Relaxed surfaces of MoGe2 (Pnma)

Miller indices refer to the conventional cell with roughly a = 6.3 Å, b = 3.5 Å, c = 8.6 Å. A slab's termination, or an adsorbate's site, needn't be the most stable one. Unless it was free, the lattice is the bulk crystal's, which may come from another functional.

A (001) slab (16 Ge and 8 Mo atoms), relaxed in r2SCAN:
24
Lattice="3.4618 0 0 0 6.3488 0 0 0 31.0393" pbc="T T F"
Ge 0.712 5.937 7.543
Ge 0.712 3.467 8.125
Mo 2.443 1.458 8.466
Mo 2.443 4.769 9.747
Ge 0.712 0.422 10.17
Ge 2.443 2.327 10.854
Ge 0.712 4.036 11.564
Ge 2.443 5.935 12.373
Mo 0.712 1.586 12.694
Mo 0.712 4.756 14.048
Ge 2.443 2.762 14.383
Ge 0.712 0.853 15.167
Ge 2.443 5.483 15.863
Ge 0.712 3.574 16.647
Mo 2.443 1.581 16.982
Mo 2.443 4.75 18.336
Ge 0.712 0.402 18.657
Ge 2.443 2.3 19.466
Ge 0.712 4.01 20.176
Ge 2.443 5.915 20.86
Mo 0.712 1.567 21.282
Mo 0.712 4.878 22.564
Ge 2.443 2.87 22.905
Ge 2.443 0.4 23.487

A (101) slab (24 Ge and 12 Mo atoms), relaxed in r2SCAN:
36
Lattice="3.4618 0 0 0 10.6695 0 0 0 29.1909" pbc="T T F"
Mo 0.865 3.776 7.503
Ge 2.596 5.58 7.589
Ge 0.865 1.105 7.906
Ge 2.596 8.568 8.463
Ge 2.596 2.64 9.025
Mo 0.865 6.69 9.155
Mo 2.596 0.229 9.866
Ge 0.865 4.254 10.01
Ge 0.865 9.002 10.316
Ge 2.596 6.01 11.073
Ge 0.865 1.144 11.681
Mo 2.596 3.216 11.663
Mo 0.865 7.47 12.449
Ge 2.596 9.522 12.353
Ge 0.865 4.67 13.063
Ge 2.596 1.653 13.698
Ge 2.596 6.435 14.118
Mo 0.865 10.432 14.176
Mo 2.596 4.016 15.015
Ge 0.865 8.013 15.073
Ge 0.865 2.124 15.493
Ge 2.596 9.777 16.128
Mo 2.596 6.977 16.742
Ge 0.865 4.925 16.838
Mo 0.865 0.562 17.528
Ge 2.596 2.634 17.51
Ge 0.865 8.437 18.118
Ge 2.596 5.445 18.875
Ge 2.596 10.193 19.181
Mo 0.865 3.549 19.325
Mo 2.596 7.758 20.036
Ge 0.865 1.138 20.166
Ge 0.865 5.879 20.728
Ge 2.596 2.673 21.285
Ge 0.865 8.867 21.602
Mo 2.596 0.002 21.688

A (100) slab (16 Ge and 8 Mo atoms), relaxed in r2SCAN:
24
Lattice="3.4618 0 0 0 8.5751 0 0 0 26.4745" pbc="T T F"
Ge 0.865 1.021 7.427
Ge 0.865 4.67 7.713
Mo 2.596 2.842 8.511
Mo 0.865 7.125 8.552
Ge 2.596 0.355 9.193
Ge 2.596 5.439 9.62
Ge 0.865 3.17 10.451
Ge 0.865 8.219 10.932
Mo 2.596 1.477 11.652
Mo 0.865 5.76 11.661
Ge 2.596 3.943 12.373
Ge 2.596 7.45 12.833
Ge 0.865 1.125 13.642
Ge 0.865 4.632 14.101
Mo 2.596 2.815 14.813
Mo 0.865 7.098 14.823
Ge 2.596 0.356 15.542
Ge 2.596 5.405 16.024
Ge 0.865 3.136 16.854
Ge 0.865 8.22 17.282
Mo 2.596 1.45 17.923
Mo 0.865 5.733 17.964
Ge 2.596 3.905 18.762
Ge 2.596 7.554 19.048
